Relaxed surfaces of ZrTa2AlC2 (P63/mmc)

Miller indices refer to the conventional cell with roughly a = 3.2 Å, c = 19.2 Å. A slab's termination, or an adsorbate's site, needn't be the most stable one. Unless it was free, the lattice is the bulk crystal's, which may come from another functional.

A (0001) slab (2 Al, 4 C, 4 Ta and 2 Zr atoms), relaxed in r2SCAN with the first 6 atoms held:
12
Lattice="3.1633 0 0 -1.5816 2.7395 0 0 0 32.0798" pbc="T T F"
Ta 1.582 0.913 6.306
C 0 1.826 7.367
Zr 0 0 8.891
C 1.582 0.913 10.33
Ta 0 1.826 11.496
Al 0 0 13.692
Ta 0 1.826 15.878
C 1.582 0.913 17.059
Zr 0 0 18.5
C 0 1.826 19.964
Ta 1.582 0.913 21.139
Al 0 0 23.304

A (0001) slab with H added as an adsorbate (8 Al, 16 C, 1 H, 16 Ta and 8 Zr atoms), relaxed in r2SCAN with the first 24 atoms held:
49
Lattice="6.3265 0 0 -3.1633 5.4789 0 0 0 32.0798" pbc="T T F"
Al 0 0 6.267
Al 3.163 0 6.267
Al -1.582 2.739 6.267
Al 1.582 2.739 6.267
Ta 1.582 0.913 8.433
Ta 4.745 0.913 8.433
Ta 0 3.653 8.433
Ta 3.163 3.653 8.433
C 0 1.826 9.608
C 3.163 1.826 9.608
C -1.582 4.566 9.608
C 1.582 4.566 9.608
Zr 0 0 11.069
Zr 3.163 0 11.069
Zr -1.582 2.739 11.069
Zr 1.582 2.739 11.069
C 1.582 0.913 12.525
C 4.745 0.913 12.525
C 0 3.653 12.525
C 3.163 3.653 12.525
Ta 0 1.826 13.692
Ta 3.163 1.826 13.692
Ta -1.582 4.566 13.692
Ta 1.582 4.566 13.692
Al 0.002 0 15.878
Al 3.165 0.001 15.877
Al -1.581 2.741 15.878
Al 1.585 2.741 15.878
Ta 0.005 1.829 18.078
Ta 3.168 1.83 18.086
Ta -1.578 4.568 18.086
Ta 1.588 4.568 18.086
C 1.586 0.917 19.232
C 4.751 0.917 19.232
C 0.005 3.655 19.232
C 3.169 3.656 19.223
Zr 0.006 0.01 20.687
Zr 3.169 0.003 20.67
Zr -1.571 2.739 20.687
Zr 1.582 2.739 20.687
C 0.006 1.83 22.124
C 3.169 1.833 22.187
C -1.578 4.568 22.186
C 1.59 4.568 22.187
Ta 1.578 0.922 23.262
Ta 4.76 0.922 23.262
Ta 0.006 3.645 23.262
Ta 3.169 3.656 23.274
H 3.17 0.004 24.23

A (0001) slab with H added as an adsorbate (8 Al, 16 C, 1 H, 16 Ta and 8 Zr atoms), relaxed in r2SCAN with the first 24 atoms held:
49
Lattice="6.3265 0 0 -3.1633 5.4789 0 0 0 32.0798" pbc="T T F"
Al 0 0 6.267
Al 3.163 0 6.267
Al -1.582 2.739 6.267
Al 1.582 2.739 6.267
Ta 1.582 0.913 8.433
Ta 4.745 0.913 8.433
Ta 0 3.653 8.433
Ta 3.163 3.653 8.433
C 0 1.826 9.608
C 3.163 1.826 9.608
C -1.582 4.566 9.608
C 1.582 4.566 9.608
Zr 0 0 11.069
Zr 3.163 0 11.069
Zr -1.582 2.739 11.069
Zr 1.582 2.739 11.069
C 1.582 0.913 12.525
C 4.745 0.913 12.525
C 0 3.653 12.525
C 3.163 3.653 12.525
Ta 0 1.826 13.692
Ta 3.163 1.826 13.692
Ta -1.582 4.566 13.692
Ta 1.582 4.566 13.692
Al 0 0.002 15.877
Al 3.167 0.002 15.877
Al -1.58 2.739 15.877
Al 1.584 2.741 15.877
Ta 0.008 1.831 18.081
Ta 3.17 1.831 18.081
Ta -1.574 4.57 18.074
Ta 1.589 4.569 18.081
C 1.59 0.916 19.233
C 4.753 0.918 19.222
C 0.006 3.658 19.233
C 3.173 3.658 19.233
Zr 0.005 0.007 20.678
Zr 3.176 0.007 20.678
Zr -1.573 2.74 20.678
Zr 1.59 2.745 20.678
C -1.572 4.571 22.085
C 0.005 1.829 22.198
C 3.177 1.829 22.198
C 1.591 4.576 22.198
Ta 1.592 0.888 23.277
Ta 4.755 0.919 23.26
Ta -0.017 3.674 23.277
Ta 3.2 3.674 23.277
H -1.572 4.571 24.401

A (0001) slab with H added as an adsorbate (8 Al, 16 C, 1 H, 16 Ta and 8 Zr atoms), relaxed in r2SCAN with the first 24 atoms held:
49
Lattice="6.3265 0 0 -3.1633 5.4789 0 0 0 32.0798" pbc="T T F"
Ta 1.582 0.913 6.306
Ta 4.745 0.913 6.306
Ta 0 3.653 6.306
Ta 3.163 3.653 6.306
C 0 1.826 7.367
C 3.163 1.826 7.367
C -1.582 4.566 7.367
C 1.582 4.566 7.367
Zr 0 0 8.891
Zr 3.163 0 8.891
Zr -1.582 2.739 8.891
Zr 1.582 2.739 8.891
C 1.582 0.913 10.33
C 4.745 0.913 10.33
C 0 3.653 10.33
C 3.163 3.653 10.33
Ta 0 1.826 11.496
Ta 3.163 1.826 11.496
Ta -1.582 4.566 11.496
Ta 1.582 4.566 11.496
Al 0 0 13.692
Al 3.163 0 13.692
Al -1.582 2.739 13.692
Al 1.582 2.739 13.692
Ta -0.002 1.825 15.873
Ta 3.162 1.826 15.871
Ta -1.584 4.565 15.871
Ta 1.58 4.565 15.871
C 1.581 0.912 17.047
C 4.742 0.912 17.048
C -0.002 3.652 17.047
C 3.161 3.652 17.05
Zr 1.583 2.74 18.497
Zr 4.739 2.74 18.498
Zr -0.002 5.478 18.489
Zr 3.161 5.473 18.498
C -0.002 1.825 19.932
C 3.161 1.844 19.957
C -1.601 4.555 19.957
C 1.596 4.555 19.957
Ta 1.588 0.907 21.101
Ta 4.734 0.907 21.1
Ta -0.002 3.661 21.101
Ta 3.161 3.651 21.199
Al -0.002 0.217 23.256
Al -1.395 2.629 23.256
Al 1.393 2.631 23.257
Al -0.005 5.476 23.287
H -0.006 5.475 24.875
